Relaxed structures: R-3m SrCN2(01-12) on Cc Ga2Se3(010)

2 cells of SrCN2(01-12) on 1 of Ga2Se3(010), with [2-201] along [001]; the film is strained by −1.6% and −2.1% in the plane and +3.7% along its normal. The learned potential PET-MAD placed the film on the substrate, for up to three pairs of terminations. DFT then relaxed up to 6 Å on each side of the interface, with the rest of the substrate held and the rest of the film rigid, and the same atoms of each slab alone.

The interface (12 C, 16 Ga, 24 N, 24 Se and 12 Sr atoms), relaxed in r2SCAN+rVV10:
88
Lattice="6.6577 0 0 -2.1419 6.3271 0 0 0 53.76" pbc="T T F"
Se 2.2 5.337 6.532
Se 0.116 2.292 6.685
Ga 6.29 0.073 7.14
Se 3.291 2.235 8.517
Ga 5.602 2.98 8.621
Ga 1.281 6.078 8.601
Se -1.085 5.409 8.806
Ga 2.27 3.164 10.544
Se 0.042 2.112 10.634
Se 2.345 5.493 10.616
Se 3.365 2.11 12.478
Ga 5.58 3.166 12.542
Se -0.95 5.497 12.498
Se 2.21 5.426 14.36
Ga 4.553 6.135 14.435
Ga 2.296 2.971 14.507
Se -0.048 2.263 14.582
Ga 3.322 0.002 16.4
Se 3.45 2.333 16.444
Se -1.035 5.274 16.464
Se 0.121 2.333 18.33
Se 2.294 5.274 18.31
Ga 6.651 0.002 18.374
Se 3.281 2.263 20.192
Ga 5.624 2.971 20.267
Ga 1.225 6.135 20.339
Se -1.119 5.426 20.414
Ga 2.251 3.166 22.232
Se 0.036 2.11 22.296
Se 2.379 5.497 22.276
Se 3.368 2.11 24.148
Se -0.98 5.491 24.107
Ga -1.066 3.169 24.215
Ga 2.27 2.99 26.14
Se 2.243 5.428 26.075
Ga -2.034 6.095 26.109
Se -0.04 2.238 26.248
Ga 1.076 6.239 28.047
Se 3.458 2.286 28.059
Se -1.089 5.275 28.122
N 1.744 5.793 29.88
N -0.428 2.556 30.623
C 3.082 0.047 30.65
Sr 6.356 0.081 30.726
Sr 1.957 3.239 30.704
C 5.287 3.238 30.983
N 2.292 0.619 31.36
N 4.332 3.928 31.358
N 6.102 0.234 33.316
N 1.72 3.429 33.301
Sr 1.892 0.896 33.943
C 5.24 0.863 33.926
Sr 4.178 4.036 33.918
C 0.857 4.051 33.917
N 4.375 1.491 34.538
N -0.006 4.676 34.534
N 1.624 1.153 36.471
N 3.882 4.316 36.471
C 0.734 1.681 37.129
Sr 4.064 1.681 37.128
Sr -0.336 4.845 37.128
C 2.992 4.845 37.129
N -0.155 2.212 37.787
N 2.103 5.376 37.787
N 3.875 1.927 39.703
N -0.525 5.091 39.703
Sr -0.342 2.456 40.36
C 2.985 2.456 40.361
C -1.415 5.62 40.361
Sr 1.916 5.62 40.36
N 2.096 2.987 41.019
N 4.354 6.151 41.019
N -0.66 2.639 42.948
N 1.598 5.802 42.948
C 2.87 0.099 43.547
C 5.128 3.263 43.547
Sr 6.194 0.103 43.595
Sr 1.794 3.267 43.595
N 2.001 0.725 44.145
N 4.259 3.889 44.145
N 5.982 0.257 46.219
N 1.582 3.421 46.219
Sr 1.789 0.879 46.686
C 5.061 0.919 46.719
Sr 4.047 4.042 46.686
C 0.661 4.082 46.719
N 4.154 1.574 47.197
N -0.246 4.737 47.197

The strained slab of R-3m SrCN2(01-12) alone (12 C, 24 N and 12 Sr atoms), relaxed in r2SCAN+rVV10:
48
Lattice="6.6577 0 0 -2.1419 6.3271 0 0 0 30.24" pbc="T T F"
N -0.423 2.551 6.683
N 1.835 5.714 6.683
C 3.073 0.045 7.171
Sr 6.346 0.084 7.189
Sr 1.947 3.248 7.189
C 5.33 3.208 7.171
N 2.153 0.713 7.666
N 4.411 3.877 7.666
N 6.147 0.226 9.728
N 1.747 3.389 9.728
Sr 1.955 0.851 10.281
C 5.278 0.856 10.327
C 0.878 4.019 10.327
Sr 4.213 4.015 10.281
N 4.407 1.486 10.924
N 0.007 4.65 10.924
N 1.645 1.136 12.846
N 3.903 4.3 12.846
C 0.755 1.665 13.505
Sr 4.086 1.665 13.504
Sr -0.314 4.829 13.504
C 3.013 4.829 13.505
N -0.134 2.196 14.163
N 2.124 5.36 14.163
N 3.897 1.911 16.079
N -0.503 5.074 16.079
Sr -0.321 2.44 16.736
C 3.007 2.44 16.737
C -1.393 5.603 16.737
Sr 1.937 5.603 16.736
N 2.118 2.971 17.395
N 4.375 6.135 17.395
N -0.638 2.623 19.324
N 1.62 5.786 19.324
C 2.892 0.083 19.923
C 5.149 3.246 19.923
Sr 6.215 0.087 19.971
Sr 1.815 3.251 19.971
N 2.023 0.709 20.52
N 4.28 3.873 20.52
N 6.003 0.241 22.595
N 1.603 3.404 22.595
Sr 1.81 0.863 23.062
C 5.083 0.902 23.095
Sr 4.068 4.026 23.062
C 0.683 4.066 23.095
N 4.175 1.558 23.573
N -0.225 4.721 23.573
